Relaxed surfaces of RbY3Hf2O9 (P21/m)

Miller indices refer to the conventional cell with roughly a = 6.2 Å, b = 7.2 Å, c = 18.9 Å, beta = 102.5°. A slab's termination, or an adsorbate's site, needn't be the most stable one. Unless it was free, the lattice is the bulk crystal's, which may come from another functional.

A (10-2) slab (16 Hf, 72 O, 8 Rb and 24 Y atoms), relaxed in r2SCAN+rVV10 with the first 53 atoms held:
120
Lattice="7.2434 0 0 0 20.2555 0 0 0 26.8986" pbc="T T F"
O 1.811 1.289 11.269
Y 0.006 8.881 11.343
Y 3.616 8.881 11.343
O 3.96 18.829 11.31
O 6.905 18.829 11.31
O 5.433 1.25 11.366
Hf 1.811 5.73 11.355
Hf 5.433 5.817 11.822
O 5.433 10.411 11.754
Y 0 2.589 11.909
Y 3.622 2.589 11.909
O 1.811 10.282 11.851
Rb 0 12.717 11.909
Rb 3.622 12.717 11.909
O 5.433 15.151 11.966
Hf 1.811 19.617 11.995
O 1.811 15.022 12.063
O 1.811 3.927 12.451
O 5.433 3.888 12.548
O 0.339 6.604 12.507
O 3.283 6.604 12.507
Y 3.628 16.552 12.474
Y 7.238 16.552 12.474
Hf 5.433 19.703 12.462
O 0.306 0.182 13.121
O 3.315 0.182 13.121
O 1.811 17.85 13.062
O 5.433 17.784 13.217
O 3.812 8.995 13.682
O 7.053 8.995 13.682
O 5.433 6.331 13.892
Y 1.811 10.221 14.148
Y 5.433 10.457 14.116
O 3.803 2.578 14.282
O 7.062 2.578 14.282
Hf 0.004 7.091 14.467
Hf 3.618 7.091 14.467
O 5.433 20.191 14.535
O 0.017 11.734 14.673
O 3.605 11.734 14.673
Y 1.811 3.695 14.795
Y 5.433 4.071 14.754
Rb 1.811 13.956 14.77
Rb 5.433 14.066 14.779
O 3.638 16.288 14.876
O 7.227 16.288 14.876
O 1.811 7.831 15.013
Hf 3.625 0.675 15.082
Hf 7.24 0.675 15.082
O 0.182 5.188 15.267
O 3.44 5.188 15.267
Y 1.811 17.565 15.433
Y 5.433 17.801 15.401
O 3.802 6.378 7.897
O 7.063 6.378 7.897
O 5.433 3.725 8.04
Y 1.811 7.584 8.446
Y 5.433 7.846 8.514
O 3.844 20.234 8.546
O 7.021 20.234 8.546
O 5.433 17.592 8.708
Hf 3.719 4.556 8.767
Hf 7.146 4.556 8.767
O 0.035 9.072 8.887
O 3.586 9.072 8.887
Rb 1.811 11.332 8.9
Rb 5.433 11.551 8.942
Y 5.433 1.492 8.983
Y 1.811 1.018 9.106
O 1.811 5.13 9.182
O 0.233 2.593 9.333
O 3.389 2.593 9.333
O 3.714 13.796 9.39
O 7.151 13.796 9.39
Hf 3.739 18.392 9.441
Hf 7.126 18.392 9.441
Y 5.433 15.183 9.725
O 1.811 19.054 9.831
Y 1.811 14.904 9.9
O 0.27 16.507 10.034
O 3.352 16.507 10.034
O 1.811 7.598 10.516
O 3.956 4.971 10.631
O 6.909 4.971 10.631
O 5.433 7.544 10.676
O 1.811 1.403 15.546
O 0.185 19.016 15.753
O 3.437 19.016 15.753
O 5.433 10.069 16.297
O 1.811 10.192 16.267
O 4.056 7.481 16.363
O 6.809 7.481 16.363
O 4.073 1.131 16.969
O 6.792 1.131 16.969
O 1.811 3.87 16.966
O 5.433 3.894 16.967
Y 3.624 11.428 16.973
Y 7.241 11.428 16.973
O 1.811 12.813 17.319
O 5.433 12.791 17.289
Hf 1.811 8.47 17.369
Y 3.651 5.3 17.559
Y 7.214 5.3 17.559
Hf 5.433 8.373 17.601
O 5.433 17.901 17.591
O 1.811 17.686 17.673
O 1.811 6.531 17.976
Rb 0.014 15.134 17.962
Rb 3.608 15.134 17.962
Y 3.648 19.348 18.008
Y 7.217 19.348 18.008
Hf 1.811 2.238 18.138
O 0.112 9.299 18.176
O 3.509 9.299 18.176
Hf 5.433 2.088 18.254
O 5.433 6.467 18.421
O 1.811 0.244 18.558
O 0.068 2.946 18.875
O 3.554 2.946 18.875
O 5.433 0.197 19.041

A (20-3) slab (32 Hf, 144 O, 16 Rb and 48 Y atoms), relaxed in r2SCAN+rVV10 with the first 96 atoms held:
240
Lattice="7.2434 0 0 0 38.3529 0 0 0 27.9954" pbc="T T F"
O 3.803 17.96 11.809
O 7.062 17.96 11.809
O 5.433 37.11 11.754
O 1.811 5.199 11.953
O 5.433 21.729 11.984
O 5.433 5.111 12.096
Y 3.628 32.047 12.109
Y 7.238 32.047 12.109
Hf 1.811 35.149 12.093
Y 1.811 12.578 12.16
Y 5.433 12.816 12.163
O 3.812 24.394 12.174
O 7.053 24.394 12.174
Hf 3.625 15.959 12.315
Hf 7.24 15.959 12.315
Hf 1.811 3.189 12.412
Y 0 0 12.491
Y 3.622 0 12.491
Y 1.811 18.988 12.483
Y 5.433 19.365 12.498
Hf 5.433 35.164 12.569
Hf 0.004 22.394 12.666
Hf 3.618 22.394 12.666
O 0.19 13.959 12.807
O 3.432 13.959 12.807
Y 1.811 25.537 12.818
Y 5.433 25.775 12.822
Hf 5.433 3.204 12.888
Y 0.006 6.306 12.872
Y 3.616 6.306 12.872
O 1.811 33.242 12.885
O 1.811 16.624 12.997
O 5.433 33.154 13.028
O 1.811 1.243 13.227
O 0.182 20.393 13.172
O 3.44 20.393 13.172
O 5.433 1.189 13.317
O 1.811 23.044 13.317
O 0.306 35.792 13.329
O 3.315 35.792 13.329
O 5.433 7.758 13.506
O 1.811 7.615 13.583
O 0.017 26.954 13.564
O 3.605 26.954 13.564
O 0.339 3.881 13.683
O 3.283 3.881 13.683
Rb 0 10.014 14.004
Rb 3.622 10.014 14.004
Rb 1.811 29.137 13.991
Rb 5.433 29.244 14.017
O 3.96 16.147 14.326
O 6.905 16.147 14.326
O 5.433 12.413 14.425
O 3.638 31.427 14.445
O 7.227 31.427 14.445
O 1.811 12.27 14.502
O 1.811 18.839 14.691
O 3.928 22.589 14.679
O 6.937 22.589 14.679
O 5.433 35.337 14.692
O 5.433 18.785 14.781
O 3.803 37.988 14.836
O 7.062 37.988 14.836
O 5.433 3.404 15.011
O 1.811 25.227 14.98
Y 3.628 13.722 15.136
Y 7.238 13.722 15.136
Hf 1.811 16.824 15.121
O 5.433 25.139 15.123
O 3.812 6.069 15.201
O 7.053 6.069 15.201
Y 1.811 32.606 15.187
Y 5.433 32.844 15.19
Hf 3.625 35.987 15.343
Hf 7.24 35.987 15.343
Hf 1.811 23.217 15.439
Y 1.811 0.663 15.51
Y 5.433 1.04 15.525
Y 0 20.028 15.518
Y 3.622 20.028 15.518
Hf 5.433 16.839 15.596
Hf 0.004 4.069 15.693
Hf 3.618 4.069 15.693
Y 1.811 7.212 15.845
Y 5.433 7.45 15.849
O 0.19 33.987 15.834
O 3.432 33.987 15.834
O 1.811 14.917 15.912
Hf 5.433 23.232 15.915
Y 0.006 26.334 15.899
Y 3.616 26.334 15.899
O 1.811 36.652 16.024
O 5.433 14.829 16.055
O 0.182 2.068 16.2
O 3.44 2.068 16.2
O 1.811 21.271 16.254
Rb 3.625 10.002 6.7
Rb 7.24 10.002 6.7
Rb 5.433 27.817 7.733
O 5.433 11.024 8.31
O 1.811 11.054 8.32
O 3.743 14.415 8.293
O 7.122 14.415 8.293
O 1.811 17.241 8.448
O 5.433 33.609 8.535
O 3.706 20.719 8.6
O 7.159 20.719 8.6
O 3.763 29.817 8.701
O 7.102 29.817 8.701
O 3.842 36.258 8.728
O 7.023 36.258 8.728
O 5.433 1.683 8.836
O 5.433 17.12 8.845
O 1.811 23.451 8.772
Hf 1.811 15.286 8.999
O 3.812 4.313 9.091
O 7.053 4.313 9.091
Y 0.008 12.291 9.213
Y 3.614 12.291 9.213
O 5.433 23.359 9.223
Y 5.433 31.155 9.16
Hf 5.433 15.162 9.28
Hf 1.811 21.443 9.318
Y 1.811 30.73 9.319
Hf 3.728 34.304 9.356
Hf 7.137 34.304 9.356
Y 1.811 37.204 9.419
Y 5.433 37.695 9.401
Y 0.017 18.244 9.536
Y 3.605 18.244 9.536
Hf 5.433 21.32 9.488
Hf 3.717 2.399 9.677
Hf 7.148 2.399 9.677
O 0.325 32.38 9.694
O 3.297 32.38 9.694
O 0.23 0.369 9.923
O 3.392 0.369 9.923
Y 1.811 5.463 9.867
Y 5.433 5.67 9.948
O 1.811 34.922 9.883
Y 0.048 24.347 9.96
Y 3.574 24.347 9.96
O 5.433 13.258 10.06
O 1.811 13.38 10.053
O 1.811 2.925 10.21
O 0.402 15.924 10.327
O 3.22 15.924 10.327
O 1.811 19.518 10.31
O 5.433 19.495 10.316
O 0.039 6.805 10.452
O 3.583 6.805 10.452
O 5.433 26.047 10.47
O 1.811 25.782 10.596
Rb 1.811 9.155 10.683
O 0.465 22.228 10.716
O 3.157 22.228 10.716
Rb 5.433 9.28 10.768
Rb 0.037 28.103 10.846
Rb 3.584 28.103 10.846
O 5.433 30.892 11.34
O 3.984 34.481 11.261
O 6.881 34.481 11.261
O 3.655 11.44 11.371
O 7.21 11.44 11.371
O 1.811 30.607 11.517
O 3.964 2.518 11.585
O 6.901 2.518 11.585
O 5.433 15.387 11.62
O 1.811 37.155 11.566
O 1.811 4.617 16.116
O 0.334 17.499 16.393
O 3.288 17.499 16.393
O 5.433 21.222 16.413
O 0.055 8.618 16.508
O 3.567 8.618 16.508
O 5.433 27.75 16.468
O 0.362 23.891 16.738
O 3.26 23.891 16.738
O 1.811 27.471 16.657
Rb 3.679 30.31 17.173
Rb 7.186 30.31 17.173
O 4.103 36.148 17.273
O 6.762 36.148 17.273
Rb 1.811 10.69 17.368
O 5.433 32.574 17.392
Rb 5.433 10.8 17.483
O 3.66 13.269 17.462
O 7.205 13.269 17.462
O 1.811 32.266 17.491
O 1.811 0.518 17.701
O 5.433 0.492 17.697
O 3.973 4.106 17.698
O 6.892 4.106 17.698
O 5.433 17.142 17.771
O 1.811 6.608 17.897
O 5.433 6.557 17.879
O 3.839 19.662 18.025
O 7.026 19.662 18.025
Y 1.811 14.307 18.069
Y 5.433 14.501 18.132
O 5.433 23.444 18.102
Y 3.687 34.062 18.053
Y 7.178 34.062 18.053
Hf 0.1 17.616 18.314
Hf 3.522 17.616 18.314
O 3.954 25.987 18.299
O 6.911 25.987 18.299
Y 3.64 1.877 18.466
Y 7.225 1.877 18.466
Y 1.811 20.679 18.602
Y 5.433 21.164 18.568
Hf 0.105 24.071 18.648
Hf 3.516 24.071 18.648
Hf 1.811 37.069 18.553
Y 5.433 27.654 18.678
Hf 5.433 36.971 18.694
Y 0.002 7.819 18.848
Y 3.62 7.819 18.848
Y 1.811 27.236 18.845
O 1.811 34.999 18.755
O 0.193 15.716 18.873
O 3.428 15.716 18.873
Hf 5.433 4.807 18.993
Hf 1.811 4.935 18.976
O 1.811 18.353 19.146
O 1.811 2.917 19.196
O 5.433 34.903 19.213
O 1.811 8.93 19.322
O 5.433 8.924 19.293
O 0.211 22.112 19.264
O 3.411 22.112 19.264
O 0.137 28.55 19.291
O 3.484 28.55 19.291
O 0.077 37.587 19.443
O 3.545 37.587 19.443
O 5.433 2.792 19.514
O 1.811 24.757 19.459
O 0.088 5.628 19.811
O 3.534 5.628 19.811
Rb 1.811 30.612 20.25

A (20-3) slab (32 Hf, 144 O, 16 Rb and 48 Y atoms), relaxed in r2SCAN+rVV10 with the first 97 atoms held:
240
Lattice="7.2434 0 0 0 38.3529 0 0 0 27.6999" pbc="T T F"
O 1.811 18.839 11.677
O 3.928 22.589 11.665
O 6.937 22.589 11.665
O 5.433 35.337 11.677
O 5.433 18.785 11.767
O 3.803 37.988 11.822
O 7.062 37.988 11.822
O 5.433 3.404 11.997
O 1.811 25.227 11.966
Y 3.628 13.722 12.122
Y 7.238 13.722 12.122
Hf 1.811 16.824 12.106
O 5.433 25.139 12.109
O 3.812 6.069 12.187
O 7.053 6.069 12.187
Y 1.811 32.606 12.173
Y 5.433 32.844 12.176
Hf 3.625 35.987 12.328
Hf 7.24 35.987 12.328
Hf 1.811 23.217 12.425
Y 1.811 0.663 12.496
Y 5.433 1.04 12.511
Y 0 20.028 12.504
Y 3.622 20.028 12.504
Hf 5.433 16.839 12.582
Hf 0.004 4.069 12.679
Hf 3.618 4.069 12.679
Y 1.811 7.212 12.831
Y 5.433 7.45 12.835
O 0.19 33.987 12.82
O 3.432 33.987 12.82
O 1.811 14.917 12.898
Hf 5.433 23.232 12.901
Y 0.006 26.334 12.885
Y 3.616 26.334 12.885
O 5.433 14.829 13.041
O 1.811 36.652 13.01
O 0.182 2.068 13.185
O 3.44 2.068 13.185
O 1.811 21.271 13.24
O 1.811 4.719 13.33
O 0.306 17.467 13.342
O 3.315 17.467 13.342
O 5.433 21.217 13.33
O 5.433 27.786 13.519
O 0.017 8.629 13.577
O 3.605 8.629 13.577
O 1.811 27.643 13.596
O 0.339 23.909 13.696
O 3.283 23.909 13.696
Rb 1.811 10.812 14.004
Rb 5.433 10.919 14.03
Rb 0 30.042 14.017
Rb 3.622 30.042 14.017
O 3.96 36.175 14.339
O 6.905 36.175 14.339
O 5.433 32.441 14.438
O 3.638 13.102 14.458
O 7.227 13.102 14.458
O 1.811 32.298 14.515
O 1.811 0.514 14.704
O 3.928 4.264 14.692
O 6.937 4.264 14.692
O 5.433 17.012 14.705
O 5.433 0.461 14.794
O 3.803 19.663 14.849
O 7.062 19.663 14.849
O 1.811 6.902 14.993
O 5.433 23.432 15.024
O 5.433 6.814 15.136
Y 3.628 33.75 15.149
Y 7.238 33.75 15.149
Hf 1.811 36.852 15.134
Y 1.811 14.281 15.2
Y 5.433 14.519 15.203
O 3.812 26.097 15.214
O 7.053 26.097 15.214
Hf 3.625 17.662 15.356
Hf 7.24 17.662 15.356
Y 0 1.703 15.531
Y 3.622 1.703 15.531
Hf 1.811 4.892 15.452
Y 1.811 20.691 15.523
Y 5.433 21.068 15.538
Hf 5.433 36.867 15.609
Hf 0.004 24.097 15.706
Hf 3.618 24.097 15.706
O 0.19 15.662 15.847
O 3.432 15.662 15.847
Hf 5.433 4.908 15.928
Y 0.006 8.009 15.912
Y 3.616 8.009 15.912
Y 1.811 27.24 15.858
Y 5.433 27.478 15.862
O 1.811 34.945 15.925
O 1.811 18.327 16.037
O 5.433 34.857 16.068
Rb 3.623 29.856 6.816
Rb 7.242 29.856 6.816
Rb 5.433 9.329 8
Rb 1.811 9.025 8.095
O 3.74 34.437 8.301
O 7.125 34.437 8.301
O 1.811 31.048 8.369
O 5.433 31.017 8.352
O 5.433 15.282 8.518
O 1.811 37.262 8.466
O 3.704 2.466 8.578
O 7.162 2.466 8.578
O 3.701 11.338 8.69
O 7.164 11.338 8.69
O 1.811 5.22 8.781
O 3.841 17.931 8.771
O 7.024 17.931 8.771
O 5.433 21.697 8.902
O 5.433 37.133 8.861
Hf 1.811 35.287 9.012
Y 5.433 12.796 9.144
O 3.824 24.336 9.141
O 7.041 24.336 9.141
O 5.433 5.068 9.223
Y 0.008 32.287 9.223
Y 3.614 32.287 9.223
Hf 1.811 3.111 9.324
Y 1.811 12.439 9.333
Hf 5.433 35.158 9.284
Hf 3.734 15.984 9.355
Hf 7.131 15.984 9.355
Hf 5.433 3.002 9.487
Y 1.811 18.898 9.505
Y 5.433 19.382 9.456
O 0.273 14.005 9.627
O 3.348 14.005 9.627
Y 0.017 38.222 9.556
Y 3.605 38.222 9.556
Hf 3.724 22.441 9.742
Hf 7.141 22.441 9.742
O 1.811 16.572 9.894
Y 1.811 25.517 9.886
Y 0.037 6.01 9.986
Y 3.585 6.01 9.986
O 0.223 20.391 9.996
O 3.399 20.391 9.996
Y 5.433 25.719 9.968
O 5.433 33.269 10.058
O 1.811 33.412 10.056
O 1.811 22.923 10.209
O 1.811 1.221 10.296
O 5.433 1.179 10.302
O 0.392 35.959 10.331
O 3.229 35.959 10.331
O 5.433 7.78 10.437
O 1.811 7.595 10.53
O 0.044 26.845 10.465
O 3.577 26.845 10.465
O 0.468 3.925 10.713
O 3.153 3.925 10.713
Rb 1.811 29.185 10.739
Rb 5.433 29.305 10.815
Rb 3.653 9.918 11.106
Rb 7.212 9.918 11.106
O 5.433 12.538 11.283
O 3.989 16.115 11.258
O 6.876 16.115 11.258
O 3.651 31.467 11.375
O 7.214 31.467 11.375
O 1.811 12.289 11.491
O 0.194 22.069 16.053
O 3.428 22.069 16.053
O 1.811 24.637 16.338
O 1.811 2.903 16.362
O 5.433 2.881 16.4
O 5.433 9.392 16.396
O 0.332 37.52 16.397
O 3.289 37.52 16.397
O 0.049 28.649 16.509
O 3.573 28.649 16.509
O 1.811 9.133 16.631
O 0.364 5.504 16.739
O 3.257 5.504 16.739
O 4.101 17.847 17.278
O 6.764 17.847 17.278
O 1.811 14.111 17.447
O 5.433 14.327 17.402
Rb 1.811 30.711 17.39
Rb 5.433 30.823 17.518
O 3.658 33.285 17.46
O 7.207 33.285 17.46
Rb 0 12.13 17.589
Rb 3.622 12.13 17.589
O 1.811 20.581 17.687
O 5.433 20.554 17.681
O 4.028 24.048 17.672
O 6.837 24.048 17.672
O 5.433 37.135 17.771
O 5.433 26.571 17.879
O 1.811 26.722 17.911
O 3.854 1.304 18.032
O 7.011 1.304 18.032
O 5.433 5.076 18.094
Y 3.662 15.748 18.073
Y 7.203 15.748 18.073
Y 1.811 34.327 18.083
Y 5.433 34.536 18.145
O 3.968 7.585 18.223
O 6.897 7.585 18.223
Hf 0.098 37.634 18.323
Hf 3.524 37.634 18.323
Y 3.647 21.851 18.466
Y 7.218 21.851 18.466
Y 1.811 2.342 18.638
Y 5.433 2.826 18.579
Y 5.433 9.272 18.649
Hf 1.811 18.777 18.553
Hf 0.109 5.72 18.653
Hf 3.512 5.72 18.653
Hf 5.433 18.643 18.704
O 1.811 16.747 18.769
Hf 1.811 24.909 18.798
Y 1.811 8.949 18.882
Y 0.001 27.812 18.867
Y 3.62 27.812 18.867
O 0.187 35.725 18.881
O 3.434 35.725 18.881
Hf 5.433 24.783 19.004
O 5.433 16.643 19.229
O 1.811 22.921 19.152
O 1.811 38.348 19.153
O 0.198 3.747 19.281
O 3.424 3.747 19.281
O 0.079 10.092 19.256
O 3.542 10.092 19.256
O 5.433 28.921 19.322
O 0.073 19.356 19.411
O 3.548 19.356 19.411
O 1.811 28.949 19.368
O 1.811 6.387 19.465
O 5.433 22.794 19.548
O 0.105 25.602 19.717
O 3.517 25.602 19.717

A (110) slab (24 Hf, 108 O, 12 Rb and 36 Y atoms), relaxed in r2SCAN+rVV10 with the first 67 atoms held:
180
Lattice="9.5927 0 0 2.7802 18.7355 0 0 0 29.7911" pbc="T T F"
O 7.376 0.704 12.427
O 6.555 14.073 12.429
O 5.559 3.246 12.483
O 8.812 11.544 12.629
Y 10.952 10.69 12.774
O 4.808 17.756 12.78
Hf 2.197 1.118 12.947
O 10.781 13.26 12.904
O 7.553 5.269 13.013
Rb 5.471 7.339 13.002
O 3.389 9.408 12.992
Y 6.861 16.706 13.002
O 9.753 1.418 13.1
Hf 8.745 13.56 13.057
Y 9.583 3.988 13.23
O 8.914 15.656 13.224
O 2.129 3.134 13.375
O 5.382 11.432 13.521
O 4.387 0.604 13.576
O 3.565 13.974 13.577
Y 7.503 10.415 13.964
Hf 5.484 13.429 14.049
O 11.148 17.531 14.022
Rb 2.06 7.092 14.144
O 9.58 9.212 14.105
Y 3.47 16.334 14.098
O 4.072 5.064 14.217
Hf 8.198 0.842 14.3
Y 6.129 4.072 14.469
O 7.375 12.888 14.543
O 8.007 2.882 14.577
O 5.583 15.435 14.557
O 2.029 11.275 14.905
O 2.384 1.088 15.002
Y 4.102 10.282 15.121
Hf 2.19 13.326 15.073
O 9.752 13.599 15.164
O 7.496 17.267 15.161
Rb 8.206 6.933 15.342
O 6.147 9.162 15.332
Y 9.596 16.301 15.342
O 10.264 4.703 15.352
O 6.659 0.267 15.519
O 11.696 15.334 15.523
Hf 4.628 0.54 15.611
Y 2.716 3.583 15.562
O 4.435 12.778 15.681
O 4.789 2.591 15.778
O 9.036 0.978 16.141
O 8.404 10.983 16.106
O 4.016 17.166 16.126
Y 10.282 9.794 16.214
Hf 8.213 13.024 16.384
Rb 4.759 6.774 16.54
O 2.747 8.802 16.466
Hf 1.334 0.437 16.634
O 6.832 4.654 16.578
Y 6.128 16.267 16.586
Y 8.909 3.45 16.719
O 8.043 15.07 16.662
O 2.432 13.262 17.108
O 6.033 18.627 17.106
O 1.436 2.434 17.162
O 4.689 10.732 17.308
Y 6.828 9.878 17.453
O 10.278 16.945 17.459
O 6.658 12.448 17.583
O 3.266 12.436 7.905
O 6.156 3.761 8.026
Rb 9.314 8.286 8.113
O 9.036 18.566 8.086
Y 5.422 11.442 8.445
O 5.514 13.74 8.418
O 3.147 16.223 8.436
Hf 6.481 1.875 8.505
O 7.143 10.108 8.635
Hf 3.632 14.281 8.633
Y 11.041 17.709 8.57
Y 3.997 4.302 8.665
O 2.409 5.82 8.69
O 8.502 1.266 8.831
O 7.705 14.97 8.818
O 4.482 1.941 8.877
O 9.534 12.217 8.87
O 2.025 3.153 9.019
O 5.596 18.198 9.102
Rb 5.993 7.699 9.166
Hf 9.451 14.163 9.343
Y 7.64 17.189 9.305
Y 2.027 11.425 9.438
O 4.021 10.129 9.486
Hf 2.704 1.394 9.582
O 9.837 16.232 9.696
Y 0.74 4.844 9.783
O 8.357 5.869 9.819
O 11.48 13.837 9.794
Hf 6.418 14.179 10.326
Y 8.175 10.961 10.415
O 6.161 12.08 10.41
O 6.714 2.133 10.451
O 4.818 5.149 10.51
Rb 2.722 7.784 10.493
O 4.322 14.46 10.542
O 10.292 9.966 10.602
Y 4.188 17.119 10.614
O 11.642 18.066 10.57
O 6.266 16.183 10.814
O 1.24 0.879 10.889
Hf 8.802 1.363 10.928
Y 6.996 4.462 10.915
O 8.549 13.684 10.966
O 9.044 3.379 11.107
O 8.174 18.043 11.301
O 3.513 1.869 11.401
O 2.924 11.858 11.418
Y 4.811 10.563 11.631
Hf 2.687 13.899 11.74
O 1.516 5.354 11.779
O 6.839 9.533 11.824
Rb 8.946 7.607 11.887
Y 10.248 17.066 11.937
Hf 5.434 1.28 11.953
O 2.557 15.902 11.978
Y 3.524 4.285 12.219
Hf 7.619 0.261 17.564
O 3.474 4.457 17.577
O 8.874 8.59 17.59
O 5.611 0.527 17.737
Rb 1.367 6.51 17.749
Hf 4.541 12.747 17.73
Y 2.748 15.895 17.681
Y 5.423 3.22 17.848
O 4.79 14.913 17.793
O 7.567 2.291 17.961
O 10.889 10.695 18.157
O 9.095 13.213 18.218
O 2.976 18.375 18.182
O 7.024 16.668 18.707
Y 3.371 9.638 18.831
O 9.504 4.228 18.89
O 5.518 8.552 18.941
Hf 10.899 12.58 18.926
Y 8.979 15.516 18.912
Rb 7.544 6.322 19.037
Hf 6.907 18.697 19.121
O 3.899 2.01 19.175
Y 2.023 3.262 19.252
O 7.569 10.518 19.33
O 3.287 12.033 19.337
O 11.077 14.628 19.323
O 7.892 0.347 19.645
Y 9.576 9.489 19.615
O 5.458 13.214 19.618
O 1.857 8.291 19.754
Hf 7.601 12.536 19.787
O 6.157 3.805 19.893
Y 5.582 15.455 19.856
O 3.491 16.323 19.856
Y 8.195 2.685 20.031
O 5.288 18.197 20.197
Hf 3.341 18.496 20.18
O 0.652 1.766 20.257
Rb 4.203 6.235 20.272
O 9.62 11.889 20.346
O 7.604 14.478 20.258
O 5.166 0.205 20.815
Y 6.387 9.503 20.794
O 9.689 16.552 20.811
O 3.182 3.903 21.029
O 8.221 8.322 20.961
O 4.239 10.208 20.976
Hf 4.474 12.226 21.047
Y 4.879 2.549 21.096
Y 11.681 15.523 21.218
Hf 9.886 18.523 21.317
O 6.473 11.744 21.398
O 7.056 1.796 21.805
Rb 10.315 6.729 21.785
O 3.533 13.834 21.751
O 11.834 17.849 21.787

A (10-1) slab (16 Hf, 72 O, 8 Rb and 24 Y atoms), relaxed in r2SCAN+rVV10 with the first 42 atoms held:
120
Lattice="7.2434 0 0 0 18.5732 0 0 0 28.5691" pbc="T T F"
O 1.811 1.8 12.088
Hf 5.433 3.79 12.073
O 5.433 1.732 12.168
Y 0.006 6.853 12.563
Y 3.616 6.853 12.563
O 5.433 15.933 12.839
Y 1.811 13.158 12.883
Y 5.433 13.392 12.925
O 0.339 4.328 12.968
O 3.283 4.328 12.968
O 5.433 8.182 13.426
O 3.803 18.524 13.414
O 7.062 18.524 13.414
O 1.811 8.029 13.478
Hf 3.625 16.467 13.587
Hf 7.24 16.467 13.587
O 0.19 14.414 13.746
O 3.432 14.414 13.746
Y 1.811 0.856 14.246
O 5.433 3.641 14.201
Y 5.433 1.226 14.323
Rb 0 10.327 14.285
Rb 3.622 10.327 14.285
O 1.811 17.013 14.368
O 3.812 6.24 14.823
O 7.053 6.24 14.823
Hf 0.004 4.187 14.982
Hf 3.618 4.187 14.982
O 1.811 12.472 15.143
O 5.433 12.625 15.091
O 0.182 2.13 15.156
O 3.44 2.13 15.156
Y 1.811 7.263 15.644
O 3.96 16.326 15.601
O 6.905 16.326 15.601
O 1.811 4.721 15.73
Y 5.433 7.497 15.686
Y 3.628 13.801 16.006
Y 7.238 13.801 16.006
O 1.811 0.349 16.401
O 5.433 0.281 16.481
Hf 1.811 16.864 16.496
Rb 3.712 11.063 7.292
O 2.256 2.539 7.628
Y 1.527 0.604 7.921
O 5.423 3.29 7.962
O 3.696 5.66 8.449
O 7.093 5.558 8.531
Hf 3.622 3.699 8.639
Hf 7.227 3.516 8.762
O 0.028 1.412 8.958
O 5.434 12.131 9.025
O 2.005 12.155 9.06
O 0.07 15.653 9.162
Y 1.76 6.487 9.507
O 3.816 15.568 9.481
O 1.797 4.192 9.608
Y 5.434 6.665 9.572
O 2.147 18.259 9.645
Y 0.08 13.023 9.825
Y 3.734 13.244 9.958
Hf 1.925 16.125 10.21
O 7.22 7.739 10.384
O 3.629 7.751 10.371
Hf 5.764 16.086 10.39
O 5.368 18.087 10.381
O 3.945 3.275 10.598
O 6.91 3.416 10.701
Rb 1.845 9.946 10.873
O 5.657 14.154 10.889
O 1.805 14.261 10.935
Rb 5.444 10.032 10.997
Y 7.124 0.596 11.161
Y 3.643 0.471 11.282
O 1.812 5.93 11.535
O 0.289 16.798 11.466
Hf 1.811 3.818 11.622
O 5.414 5.774 11.587
O 2.935 16.869 11.747
O 0.034 12.068 11.929
O 3.72 12.184 11.985
O 0.098 8.471 16.584
O 3.655 8.586 16.64
O 6.557 3.785 16.822
Hf 5.433 16.836 16.947
O 5.433 14.724 17.034
O 1.793 14.88 16.982
O 3.911 3.856 17.103
Y 0.021 1.61 17.287
Y 3.502 1.485 17.408
O 5.427 6.393 17.634
Rb 1.823 10.622 17.572
O 2.035 6.5 17.68
Rb 5.467 10.708 17.696
O 3.288 17.238 17.868
O 0.323 17.379 17.972
O 1.746 2.567 18.188
Hf 2.143 4.569 18.179
O 0.008 12.904 18.198
O 3.599 12.916 18.186
Hf 5.547 4.53 18.359
Y 0.112 7.41 18.612
Y 3.702 7.632 18.744
O 5.768 2.395 18.924
Y 1.813 13.989 18.997
O 5.418 16.462 18.962
O 0.194 5.086 19.088
Y 5.382 14.168 19.062
O 3.692 5.001 19.407
O 1.813 8.523 19.544
O 5.627 8.5 19.509
O 3.65 0.669 19.611
Hf 3.605 17.139 19.807
Hf 0 16.956 19.93
O 3.472 15.097 20.039
O 0.074 14.995 20.12
Y 5.148 1.477 20.648
O 1.801 17.364 20.607
O 5.878 18.116 20.941
Rb 0.091 9.591 21.277
